Relaxed structures from a DFT study of interstitial H inside the layer in free-standing monolayer InSe

They can include metastable forms and reference structures, such as a clean host or a free molecule. Learned potentials proposed many of the starting structures, and made any amorphous part.

A slab (HIn72Se72, charge +2, net moment 1 μB), relaxed in r2SCAN+rVV10:
145
Lattice="24.0428 0 0 -12.0214 20.8217 0 0 0 21" pbc="T T F"
Se 0.006 2.317 7.816
Se 4.003 2.309 7.826
Se 8.014 2.305 7.832
Se 12.024 2.31 7.826
Se 16.019 2.318 7.815
Se 20.035 2.425 7.783
Se -1.998 5.789 7.828
Se 1.996 5.782 7.828
Se 14.027 5.782 7.824
Se 18.025 5.789 7.83
Se -4.006 9.246 7.84
Se 0.004 9.252 7.815
Se 3.998 9.259 7.837
Se 12.026 9.256 7.825
Se 16.02 9.25 7.821
Se 2.006 12.721 7.814
Se 6.008 12.73 7.827
Se 10.018 12.728 7.822
Se 14.017 12.719 7.821
Se -8.022 16.2 7.842
Se 0.006 16.198 7.835
Se 4.004 16.186 7.827
Se 8.013 16.186 7.815
Se 12.022 16.186 7.83
Se 5.913 19.609 7.783
Se 10.114 19.609 7.78
Se -10.011 19.668 7.829
Se -6.01 19.672 7.817
Se -2.005 19.671 7.816
Se 1.994 19.667 7.828
Se 6.003 5.779 7.871
Se 10.026 5.779 7.863
Se 8.015 9.263 7.865
Se -6.019 12.719 7.875
Se -1.994 12.719 7.862
Se -4.007 16.205 7.867
In 20.035 -0.001 8.609
In 0.042 0.027 9.109
In 4.019 0.001 9.107
In 12.008 0.001 9.106
In 15.983 0.027 9.108
In 6.009 3.446 9.106
In -1.959 3.494 9.109
In 2.014 3.475 9.106
In 10.02 3.45 9.106
In 14.012 3.478 9.105
In 17.985 3.493 9.109
In 3.985 6.949 9.106
In 8.018 6.941 9.103
In 16.018 6.947 9.107
In 20.035 6.932 9.108
In 0.004 6.953 9.107
In 12.04 6.951 9.107
In -1.993 10.39 9.106
In 1.991 10.418 9.106
In 5.995 10.424 9.105
In 10.037 10.423 9.106
In 14.026 10.411 9.107
In 18.022 10.383 9.106
In -4.001 13.882 9.102
In 0.024 13.885 9.105
In 3.998 13.87 9.106
In 8.015 13.867 9.104
In 12.021 13.869 9.107
In 16 13.885 9.106
In 6.011 17.299 9.108
In 10.014 17.301 9.108
In -6.024 17.373 9.106
In -1.986 17.372 9.106
In 2.007 17.354 9.107
In 14.016 17.356 9.109
In -4.007 20.812 9.107
H 20.039 -0.001 10.5
In 0.041 0.027 11.891
In 4.019 0.001 11.893
In 12.008 0.001 11.893
In 15.982 0.028 11.89
In 6.009 3.446 11.894
In -1.96 3.495 11.891
In 2.014 3.475 11.895
In 10.02 3.45 11.894
In 14.012 3.478 11.895
In 17.985 3.493 11.891
In 3.985 6.949 11.894
In 8.018 6.941 11.897
In 16.018 6.947 11.893
In 20.035 6.932 11.892
In 0.004 6.953 11.893
In 12.04 6.951 11.894
In -1.993 10.39 11.894
In 1.991 10.418 11.893
In 5.995 10.424 11.894
In 10.038 10.423 11.893
In 14.026 10.411 11.894
In 18.022 10.383 11.894
In -4.001 13.882 11.897
In 0.024 13.885 11.893
In 3.998 13.87 11.892
In 8.015 13.868 11.894
In 12.021 13.869 11.893
In 16 13.885 11.894
In 6.011 17.299 11.89
In 10.014 17.301 11.891
In -6.024 17.373 11.894
In -1.986 17.372 11.893
In 2.007 17.354 11.89
In 14.016 17.356 11.892
In -4.007 20.812 11.893
In 20.035 -0.001 12.39
Se 6.003 5.779 13.129
Se 10.026 5.779 13.138
Se 8.015 9.264 13.134
Se -6.019 12.719 13.124
Se -1.994 12.719 13.137
Se -4.006 16.205 13.133
Se 0.006 2.317 13.185
Se 4.002 2.309 13.175
Se 8.014 2.305 13.168
Se 12.024 2.309 13.174
Se 16.019 2.318 13.185
Se 20.034 2.425 13.217
Se -1.999 5.789 13.172
Se 1.996 5.782 13.172
Se 14.027 5.782 13.177
Se 18.025 5.789 13.17
Se -4.006 9.246 13.16
Se 0.004 9.252 13.185
Se 3.998 9.259 13.163
Se 12.025 9.257 13.175
Se 16.02 9.251 13.179
Se 2.006 12.722 13.184
Se 6.008 12.731 13.171
Se 10.017 12.728 13.177
Se 14.017 12.719 13.179
Se -8.022 16.2 13.158
Se 0.006 16.198 13.163
Se 4.003 16.186 13.17
Se 8.013 16.185 13.184
Se 12.022 16.186 13.17
Se 5.912 19.609 13.215
Se 10.114 19.609 13.22
Se -10.011 19.668 13.171
Se -6.01 19.671 13.183
Se -2.005 19.67 13.183
Se 1.994 19.666 13.17

A slab (HIn72Se72, charge +1), relaxed in r2SCAN+rVV10:
145
Lattice="24.0428 0 0 -12.0214 20.8217 0 0 0 21" pbc="T T F"
Se 0.011 2.311 7.813
Se 4.012 2.312 7.825
Se 8.013 2.311 7.824
Se 12.016 2.312 7.826
Se 16.016 2.312 7.817
Se 20.035 2.418 7.774
Se -1.999 5.792 7.825
Se 2.007 5.787 7.823
Se 6.012 5.784 7.821
Se 10.017 5.783 7.82
Se 14.021 5.786 7.821
Se 18.026 5.793 7.825
Se -4.008 9.257 7.823
Se -0.001 9.26 7.82
Se 4.006 9.256 7.822
Se 8.014 9.254 7.819
Se 12.021 9.256 7.821
Se 16.027 9.26 7.82
Se -6.011 12.725 7.826
Se -2.006 12.726 7.826
Se 2 12.725 7.824
Se 6.011 12.728 7.831
Se 10.015 12.727 7.83
Se 14.026 12.725 7.823
Se -8.014 16.194 7.829
Se -4.008 16.194 7.829
Se -0.001 16.196 7.832
Se 3.998 16.187 7.843
Se 8.011 16.188 7.837
Se 12.026 16.186 7.844
Se 5.91 19.603 7.802
Se 10.117 19.6 7.785
Se -10.006 19.661 7.838
Se -6.008 19.661 7.826
Se -2.008 19.662 7.827
Se 1.989 19.662 7.838
In 8.018 20.816 8.609
In 0.046 0.022 9.112
In 4.028 0.004 9.109
In 8.012 0.001 9.106
In 11.997 0.005 9.11
In 15.973 0.024 9.117
In -1.957 3.495 9.097
In 2.023 3.48 9.098
In 6.017 3.476 9.103
In 10.01 3.475 9.101
In 14.004 3.483 9.101
In 17.984 3.497 9.098
In 4.016 6.945 9.101
In 8.014 6.941 9.099
In 12.013 6.944 9.099
In -4.008 6.953 9.099
In 0.013 6.956 9.099
In 16.014 6.956 9.099
In -6.013 10.414 9.103
In -2.004 10.414 9.103
In 2.004 10.411 9.101
In 6.011 10.404 9.099
In 10.016 10.404 9.099
In 14.023 10.411 9.101
In -8.013 13.879 9.105
In -4.009 13.881 9.106
In -0.005 13.878 9.106
In 3.999 13.86 9.112
In 8.014 13.859 9.119
In 12.027 13.859 9.112
In -10.005 17.343 9.115
In -6.009 17.349 9.108
In -2.01 17.35 9.109
In 1.989 17.345 9.119
In 6.002 17.291 9.129
In 10.02 17.295 9.123
H 20.057 0.002 10.496
In 0.045 0.028 11.894
In 4.028 0.005 11.895
In 8.013 0.001 11.895
In 12 0.003 11.897
In 15.974 0.025 11.898
In -1.956 3.501 11.879
In 2.024 3.483 11.888
In 6.017 3.475 11.892
In 10.009 3.475 11.89
In 14.001 3.484 11.891
In 17.98 3.501 11.881
In 4.015 6.944 11.89
In 8.014 6.939 11.888
In 12.013 6.944 11.887
In -4.007 6.954 11.883
In 0.014 6.957 11.886
In 16.014 6.956 11.886
In -6.012 10.413 11.89
In -2.004 10.414 11.89
In 2.004 10.408 11.889
In 6.011 10.399 11.888
In 10.017 10.4 11.887
In 14.024 10.409 11.889
In -8.012 13.878 11.893
In -4.009 13.88 11.893
In -0.005 13.876 11.894
In 3.999 13.86 11.899
In 8.015 13.858 11.909
In 12.028 13.861 11.898
In -10.007 17.345 11.899
In -2.01 17.349 11.896
In 1.99 17.343 11.904
In 6.009 17.291 11.911
In 10.016 17.298 11.906
In -6.008 17.35 11.896
In 20.039 0.003 12.383
Se 0.008 2.326 13.176
Se 4.01 2.318 13.17
Se 8.014 2.313 13.171
Se 12.015 2.316 13.17
Se 16.017 2.324 13.178
Se 20.034 2.431 13.203
Se -1.999 5.794 13.159
Se 2.005 5.788 13.166
Se 6.012 5.785 13.17
Se 10.016 5.785 13.168
Se 14.021 5.79 13.167
Se 18.027 5.794 13.159
Se -4.008 9.253 13.167
Se 0 9.258 13.171
Se 4.006 9.254 13.169
Se 8.014 9.251 13.168
Se 12.022 9.253 13.167
Se 16.028 9.257 13.171
Se -6.011 12.722 13.171
Se -2.006 12.723 13.172
Se 1.996 12.718 13.174
Se 6.007 12.713 13.174
Se 10.022 12.713 13.175
Se 14.031 12.718 13.174
Se -8.012 16.192 13.176
Se -4.009 16.192 13.174
Se -0.006 16.19 13.176
Se 3.997 16.181 13.181
Se 8.016 16.181 13.202
Se 12.028 16.183 13.176
Se 5.918 19.615 13.216
Se 10.113 19.615 13.226
Se -10.007 19.668 13.168
Se -6.006 19.663 13.177
Se -2.009 19.662 13.177
Se 1.99 19.664 13.177

A slab (HIn72Se72, net moment 1 μB), relaxed in r2SCAN+rVV10:
145
Lattice="24.0428 0 0 -12.0214 20.8217 0 0 0 21" pbc="T T F"
Se -0.002 2.312 7.813
Se 4.012 2.313 7.821
Se 8.019 2.314 7.833
Se 12.025 2.314 7.846
Se 16.02 2.311 7.846
Se 20.012 2.363 7.783
Se -1.997 5.811 7.804
Se 2.005 5.788 7.821
Se 6.013 5.785 7.831
Se 10.019 5.784 7.837
Se 14.025 5.785 7.84
Se 18.027 5.797 7.832
Se -4.004 9.265 7.829
Se 0.009 9.268 7.829
Se 4.01 9.257 7.833
Se 8.015 9.255 7.837
Se 12.023 9.255 7.837
Se 16.03 9.26 7.832
Se -6.003 12.728 7.833
Se -1.993 12.734 7.836
Se 2.016 12.74 7.842
Se 6.013 12.727 7.845
Se 10.019 12.723 7.84
Se 14.031 12.722 7.832
Se -8.003 16.192 7.828
Se -3.993 16.198 7.835
Se 8.008 16.189 7.846
Se 12.03 16.183 7.832
Se 10.049 19.62 7.782
Se -9.991 19.657 7.804
Se -5.994 19.665 7.829
Se -1.984 19.668 7.842
Se 0.019 16.206 7.851
Se 4.031 16.221 7.861
Se 2.038 19.672 7.861
Se 6.1 19.717 7.98
In 8.026 0.001 9.109
In 12.04 0.001 9.122
In 20.239 0.117 9.124
In 2.003 3.47 9.089
In 6.01 3.469 9.103
In 10.017 3.471 9.114
In 14.023 3.476 9.122
In 18.02 3.484 9.104
In 22.031 3.478 9.068
In -3.998 6.947 9.097
In 0.002 6.949 9.096
In 4.006 6.94 9.103
In 8.014 6.94 9.11
In 12.021 6.942 9.113
In 16.026 6.95 9.111
In -6.007 10.415 9.108
In -1.998 10.417 9.105
In 2.01 10.42 9.109
In 6.011 10.41 9.114
In 10.019 10.409 9.113
In 14.027 10.412 9.111
In -8.009 13.882 9.108
In -4 13.885 9.11
In 0.008 13.887 9.118
In 4.017 13.896 9.122
In 8.018 13.877 9.122
In 12.029 13.874 9.111
In 10.024 17.334 9.104
In -10.008 17.355 9.096
In -6.002 17.352 9.105
In -1.994 17.355 9.118
In 2.019 17.36 9.137
In -8.006 20.819 9.096
In 12.024 20.81 9.069
In 16.045 0.019 9.157
In 6.036 17.356 9.157
H 21.584 0.894 10.358
In 24.028 -0.001 11.848
In 22.032 3.457 11.848
In 8.01 0.001 11.893
In 12.016 -0.001 11.907
In 15.999 0.008 11.935
In 2.001 3.469 11.873
In 6.006 3.469 11.888
In 10.013 3.471 11.899
In 14.019 3.476 11.907
In 18.009 3.479 11.888
In -4.001 6.94 11.882
In -0.005 6.936 11.881
In 4.003 6.937 11.888
In 8.012 6.939 11.895
In 12.019 6.942 11.898
In 16.025 6.948 11.895
In -6.009 10.412 11.892
In -2.002 10.411 11.89
In 2.002 10.407 11.894
In 6.009 10.406 11.899
In 10.018 10.408 11.898
In 14.026 10.411 11.896
In -8.012 13.882 11.892
In -4.005 13.882 11.895
In 0 13.88 11.902
In 4.004 13.877 11.908
In 8.016 13.873 11.907
In 12.026 13.874 11.895
In 6.004 17.322 11.935
In 10.014 17.327 11.888
In -10.015 17.357 11.882
In -6.01 17.352 11.89
In -2.004 17.352 11.902
In 2.004 17.351 11.922
In -8.021 20.819 11.881
In 8.002 20.814 12.008
Se -0.012 2.306 13.128
Se 3.999 2.312 13.156
Se 8.007 2.314 13.169
Se 12.015 2.316 13.178
Se 16.023 2.329 13.195
Se 20.027 2.343 13.165
Se -2.004 5.774 13.153
Se 1.998 5.777 13.156
Se 6.006 5.781 13.165
Se 10.015 5.785 13.173
Se 14.024 5.791 13.176
Se 18.033 5.791 13.161
Se -0.002 9.247 13.163
Se 4.004 9.248 13.169
Se -4.006 9.251 13.163
Se 8.014 9.251 13.173
Se 12.023 9.255 13.173
Se 16.031 9.258 13.172
Se -6.009 12.725 13.168
Se -2.005 12.721 13.172
Se 2.001 12.716 13.176
Se 6.01 12.717 13.179
Se 10.024 12.719 13.176
Se 14.03 12.724 13.172
Se -8.016 16.197 13.163
Se -4.01 16.195 13.172
Se -0.006 16.191 13.183
Se 3.995 16.178 13.206
Se 8.025 16.182 13.195
Se 12.028 16.192 13.161
Se 5.96 19.635 13.218
Se 10.039 19.642 13.166
Se -10.026 19.669 13.152
Se -6.017 19.667 13.163
Se -2.012 19.666 13.176
Se 1.983 19.663 13.206

A slab (HIn72Se72, net moment 1 μB), relaxed in r2SCAN+rVV10:
145
Lattice="24.0428 0 0 -12.0214 20.8217 0 0 0 21" pbc="T T F"
Se 4.012 2.322 7.848
Se 8.018 2.316 7.845
Se 12.023 2.315 7.843
Se 16.028 2.316 7.846
Se 20.033 2.324 7.847
Se 6.011 5.784 7.848
Se 10.019 5.785 7.842
Se 14.027 5.785 7.842
Se 18.034 5.784 7.848
Se -4 9.242 7.845
Se 4.003 9.242 7.845
Se 8.014 9.253 7.837
Se 12.023 9.254 7.835
Se 16.031 9.253 7.838
Se -6.002 12.715 7.834
Se -1.999 12.715 7.84
Se 2.002 12.715 7.84
Se 6.005 12.715 7.834
Se 10.017 12.724 7.828
Se 14.029 12.724 7.828
Se -7.997 16.183 7.816
Se -3.999 16.19 7.836
Se 0.001 16.19 7.839
Se 4.002 16.191 7.836
Se 7.999 16.183 7.815
Se 12.024 16.2 7.823
Se -9.968 19.662 7.798
Se -5.997 19.666 7.84
Se -1.998 19.664 7.839
Se 2 19.664 7.839
Se 5.998 19.666 7.838
Se 9.969 19.664 7.802
Se -1.994 5.76 7.859
Se 1.997 5.761 7.858
Se 0.001 9.238 7.851
Se 0.002 2.242 7.953
In 4.025 0.006 9.113
In 8.025 0 9.117
In 12.023 0 9.118
In 16.02 0 9.118
In 20.016 0.01 9.112
In 6.018 3.472 9.125
In 10.021 3.473 9.119
In 14.024 3.473 9.119
In 18.028 3.473 9.126
In -4 6.93 9.124
In 0.001 6.928 9.134
In 4.002 6.93 9.124
In 8.017 6.943 9.118
In 12.023 6.944 9.115
In 16.029 6.944 9.118
In -6.006 10.405 9.113
In -2.001 10.405 9.12
In 2.004 10.405 9.12
In 6.008 10.405 9.113
In 10.019 10.414 9.108
In 14.026 10.414 9.109
In -8.007 13.88 9.103
In -4.003 13.877 9.111
In 0.002 13.877 9.115
In 4.006 13.877 9.111
In 8.01 13.88 9.102
In 12.023 13.884 9.098
In -6.008 17.345 9.105
In -2 17.349 9.114
In 2.003 17.35 9.114
In 6.011 17.345 9.105
In -10.01 17.357 9.088
In 10.013 17.356 9.085
In 12.023 20.633 9.114
In 2.015 3.456 9.15
In 22.031 3.455 9.151
H 12.027 19.069 10.402
In 4.026 0.015 11.897
In 8.024 0.002 11.901
In 12.022 0.001 11.903
In 16.022 0.001 11.902
In 20.015 0.018 11.896
In 2.023 3.487 11.929
In 6.019 3.475 11.91
In 10.022 3.474 11.904
In 14.024 3.474 11.904
In 18.026 3.476 11.911
In 22.023 3.486 11.93
In -4.007 6.945 11.91
In 0.002 6.941 11.92
In 4.01 6.945 11.909
In 8.019 6.947 11.903
In 12.023 6.946 11.9
In 16.027 6.947 11.903
In -6.011 10.415 11.898
In -2.003 10.413 11.905
In 2.006 10.413 11.905
In 6.014 10.415 11.897
In 10.02 10.418 11.893
In 14.025 10.418 11.894
In -8.013 13.888 11.888
In -4.006 13.882 11.896
In 0.002 13.881 11.9
In 4.009 13.882 11.896
In 8.016 13.888 11.887
In 12.023 13.887 11.882
In -6.012 17.348 11.89
In 6.015 17.349 11.891
In -10.023 17.365 11.866
In -2.002 17.351 11.899
In 2.004 17.351 11.899
In 10.026 17.364 11.864
In 12.022 20.802 11.994
Se 12.023 16.209 13.143
Se 4.022 2.314 13.196
Se 8.022 2.314 13.181
Se 12.023 2.314 13.179
Se 16.024 2.314 13.181
Se 20.023 2.315 13.197
Se 0.002 2.351 13.2
Se -2.007 5.797 13.202
Se 2.011 5.798 13.202
Se 6.017 5.79 13.182
Se 10.021 5.788 13.178
Se 14.024 5.788 13.178
Se 18.029 5.79 13.182
Se -4.01 9.26 13.18
Se 0.002 9.26 13.184
Se 4.013 9.26 13.179
Se 8.019 9.262 13.173
Se 12.023 9.261 13.171
Se 16.026 9.262 13.174
Se -6.013 12.729 13.169
Se -2.003 12.728 13.176
Se 2.006 12.727 13.176
Se 6.016 12.729 13.169
Se 10.022 12.734 13.162
Se 14.025 12.734 13.163
Se -8.017 16.199 13.162
Se -4.008 16.196 13.17
Se 0.001 16.195 13.175
Se 4.01 16.196 13.17
Se 8.02 16.199 13.162
Se -9.985 19.659 13.18
Se -6.003 19.663 13.169
Se -2 19.663 13.179
Se 2.002 19.663 13.179
Se 6.005 19.663 13.171
Se 9.985 19.66 13.176

A slab (HIn72Se72, net moment 1 μB), relaxed in r2SCAN+rVV10:
145
Lattice="24.0428 0 0 -12.0214 20.8217 0 0 0 21" pbc="T T F"
Se 9.862 19.576 7.632
Se 0 2.461 7.674
Se -9.889 19.591 7.67
Se 8.013 2.318 7.83
Se 12.02 2.313 7.835
Se 16.025 2.316 7.823
Se 6.012 5.78 7.831
Se 10.017 5.784 7.831
Se 14.022 5.784 7.829
Se 18.027 5.783 7.822
Se -4.009 9.259 7.823
Se 0 9.26 7.825
Se 4.007 9.257 7.827
Se 8.013 9.254 7.835
Se 12.02 9.252 7.829
Se 16.027 9.255 7.832
Se -6.007 12.722 7.823
Se -2.004 12.724 7.832
Se 2.003 12.724 7.833
Se 6.003 12.718 7.824
Se 10.019 12.721 7.824
Se 14.022 12.721 7.822
Se -4.002 16.193 7.826
Se -0.002 16.195 7.834
Se 3.998 16.19 7.822
Se 8.004 16.177 7.84
Se -2.002 19.663 7.828
Se 1.994 19.663 7.825
Se 5.989 19.666 7.84
Se 3.999 2.306 7.87
Se 20.042 2.312 7.85
Se -2.012 5.789 7.85
Se 2.011 5.787 7.855
Se -8.014 16.187 7.856
Se 12.026 16.204 7.853
Se -6.005 19.671 7.86
In 11.995 20.806 8.588
In 8.028 0.007 9.112
In 16.007 0.005 9.106
In -1.983 3.467 9.106
In 1.98 3.465 9.115
In 6.019 3.475 9.118
In 10.016 3.472 9.108
In 14.024 3.472 9.105
In 18.022 3.475 9.104
In 4.019 6.95 9.111
In 8.014 6.938 9.108
In 12.02 6.94 9.106
In 16.026 6.939 9.103
In 0 6.954 9.109
In 20.02 6.951 9.104
In -6.009 10.413 9.103
In -2.005 10.41 9.104
In 2.004 10.41 9.106
In 6.006 10.411 9.107
In 10.019 10.41 9.105
In 14.021 10.41 9.104
In -4.009 13.881 9.105
In -0.001 13.881 9.107
In 4.006 13.88 9.106
In 8.008 13.861 9.105
In 12.021 13.871 9.103
In 16.03 13.864 9.105
In -5.999 17.345 9.111
In 5.995 17.343 9.102
In -10.011 17.377 9.111
In -2.005 17.352 9.108
In 2.001 17.352 9.106
In 10.003 17.369 9.085
In -8.036 20.801 9.119
In -0.004 20.818 9.108
In 8.02 20.801 9.087
H -12.011 20.804 10.497
In 8.037 0.007 11.893
In 16.015 0.008 11.888
In -1.985 3.473 11.902
In 1.982 3.472 11.909
In 6.015 3.472 11.901
In 10.016 3.473 11.894
In 14.024 3.473 11.891
In 18.022 3.477 11.887
In 8.016 6.939 11.894
In 12.022 6.941 11.89
In 16.027 6.94 11.889
In -0.001 6.955 11.89
In 4.024 6.956 11.892
In 20.021 6.954 11.885
In -6.009 10.412 11.888
In -2.005 10.411 11.89
In 2.005 10.411 11.893
In 6.01 10.415 11.892
In 10.02 10.41 11.891
In 14.023 10.41 11.889
In -4.007 13.88 11.891
In 0.001 13.881 11.891
In 4.009 13.882 11.892
In 8.014 13.866 11.887
In 12.023 13.87 11.887
In 16.033 13.86 11.887
In -5.996 17.344 11.892
In 6.001 17.346 11.883
In -10.005 17.373 11.908
In -2.003 17.352 11.894
In 2.005 17.353 11.892
In 10.014 17.378 11.88
In -8.027 20.797 11.915
In 0.003 20.819 11.893
In 8.035 20.807 11.882
In 0.038 0.015 12.408
Se 20.038 2.309 13.139
Se -2.014 5.799 13.15
Se -8.007 16.177 13.149
Se 8.017 16.19 13.138
Se 12.017 16.201 13.138
Se 6.007 19.67 13.139
Se 3.998 2.308 13.156
Se 8.017 2.317 13.178
Se 12.021 2.313 13.164
Se 16.027 2.318 13.17
Se 2.013 5.8 13.152
Se 6.014 5.785 13.176
Se 10.02 5.786 13.169
Se 14.024 5.785 13.166
Se 18.029 5.784 13.169
Se -4.009 9.26 13.17
Se -0.001 9.261 13.172
Se 4.009 9.263 13.174
Se 8.014 9.255 13.164
Se 12.021 9.253 13.167
Se 16.029 9.254 13.161
Se -6.006 12.718 13.171
Se -2.003 12.724 13.165
Se 2.005 12.725 13.165
Se 6.009 12.724 13.172
Se 10.021 12.723 13.17
Se 14.023 12.721 13.17
Se -4 16.189 13.175
Se 0.002 16.195 13.166
Se 4.005 16.193 13.17
Se -5.99 19.666 13.154
Se -1.994 19.663 13.176
Se 2.003 19.664 13.173
Se -0.004 2.484 13.35
Se 9.904 19.6 13.309
Se -9.867 19.574 13.368

A slab (HIn72Se72, charge +1), relaxed in HSE06:
145
Lattice="24.2335 0 0 -12.1167 20.9868 0 0 0 21" pbc="T T F"
Se 0.012 2.338 7.839
Se 4.045 2.334 7.846
Se 8.078 2.332 7.846
Se 12.111 2.334 7.846
Se 16.144 2.34 7.837
Se 20.195 2.438 7.807
Se 2.024 5.834 7.848
Se 6.06 5.831 7.847
Se 10.096 5.831 7.847
Se 14.132 5.835 7.847
Se -4.039 9.33 7.848
Se 0 9.332 7.846
Se 4.038 9.327 7.847
Se 8.078 9.324 7.846
Se 12.117 9.327 7.847
Se 16.155 9.332 7.845
Se -6.057 12.825 7.847
Se -2.02 12.825 7.847
Se 2.016 12.821 7.844
Se 6.057 12.819 7.846
Se 10.099 12.819 7.846
Se 14.14 12.821 7.843
Se -8.075 16.321 7.844
Se -4.039 16.322 7.845
Se -0.002 16.321 7.844
Se 4.032 16.313 7.848
Se 8.079 16.309 7.836
Se 12.124 16.312 7.85
Se -6.054 19.819 7.842
Se -2.024 19.819 7.842
Se 2.008 19.82 7.847
Se 5.969 19.769 7.81
Se 10.191 19.767 7.801
Se -2.014 5.841 7.853
Se 18.17 5.841 7.853
Se -10.085 19.821 7.85
In 20.199 0 8.61
In 0.049 0.026 9.104
In 4.061 0.005 9.101
In 8.078 0.002 9.1
In 12.096 0.005 9.1
In 16.103 0.028 9.103
In -1.971 3.528 9.105
In 2.043 3.511 9.102
In 6.066 3.503 9.103
In 10.09 3.503 9.102
In 14.113 3.512 9.101
In 18.126 3.528 9.105
In -4.039 7.009 9.106
In 0.015 7.011 9.105
In 4.048 6.999 9.105
In 8.078 6.995 9.104
In 12.108 6.999 9.104
In 16.141 7.011 9.105
In -6.059 10.497 9.104
In -2.018 10.497 9.104
In 2.021 10.492 9.103
In 6.059 10.484 9.102
In 10.096 10.484 9.102
In 14.135 10.492 9.103
In -8.075 13.988 9.101
In -4.039 13.991 9.102
In -0.002 13.988 9.101
In 4.033 13.971 9.101
In 8.078 13.964 9.101
In 12.123 13.97 9.102
In 6.057 17.429 9.103
In 10.1 17.432 9.102
In -10.085 17.482 9.101
In -6.055 17.488 9.1
In -2.023 17.488 9.1
In 2.008 17.482 9.101
H 20.215 0.001 10.501
In 0.05 0.026 11.898
In 4.061 0.005 11.9
In 8.078 0.002 11.9
In 12.096 0.005 11.899
In 16.102 0.029 11.897
In -1.97 3.529 11.899
In 2.043 3.511 11.903
In 6.066 3.503 11.903
In 10.09 3.503 11.902
In 14.113 3.512 11.903
In 18.126 3.529 11.899
In -4.039 7.009 11.902
In 0.015 7.011 11.904
In 4.048 6.999 11.904
In 8.078 6.996 11.904
In 12.108 6.999 11.903
In 16.141 7.012 11.903
In -6.06 10.497 11.903
In -2.018 10.497 11.903
In 2.021 10.492 11.903
In 6.06 10.484 11.902
In 10.096 10.484 11.902
In 14.134 10.492 11.903
In -8.075 13.988 11.9
In -4.039 13.991 11.9
In -0.002 13.988 11.9
In 4.033 13.971 11.9
In 8.079 13.964 11.903
In 12.123 13.97 11.9
In 6.058 17.428 11.897
In 10.099 17.432 11.897
In -10.085 17.482 11.897
In -6.055 17.488 11.899
In -2.023 17.488 11.899
In 2.008 17.482 11.897
In 20.198 0 12.397
Se 12.124 16.313 13.15
Se 0.012 2.337 13.165
Se 4.045 2.332 13.158
Se 8.078 2.33 13.157
Se 12.111 2.332 13.157
Se 16.144 2.338 13.166
Se 20.195 2.438 13.198
Se -2.014 5.84 13.155
Se 2.024 5.833 13.16
Se 6.06 5.83 13.16
Se 10.096 5.83 13.16
Se 14.132 5.834 13.159
Se 18.17 5.84 13.155
Se -4.039 9.33 13.159
Se 0.001 9.333 13.161
Se 4.039 9.328 13.159
Se 8.078 9.326 13.16
Se 12.117 9.328 13.159
Se 16.155 9.333 13.161
Se -6.058 12.826 13.156
Se -2.02 12.827 13.156
Se 2.016 12.823 13.159
Se 6.057 12.82 13.157
Se 10.099 12.819 13.157
Se 14.141 12.823 13.159
Se -8.075 16.322 13.155
Se -4.039 16.323 13.155
Se -0.002 16.322 13.155
Se 4.032 16.314 13.151
Se 8.079 16.31 13.167
Se -10.085 19.82 13.15
Se -6.054 19.818 13.158
Se -2.023 19.818 13.157
Se 2.008 19.819 13.151
Se 5.968 19.768 13.19
Se 10.192 19.765 13.199
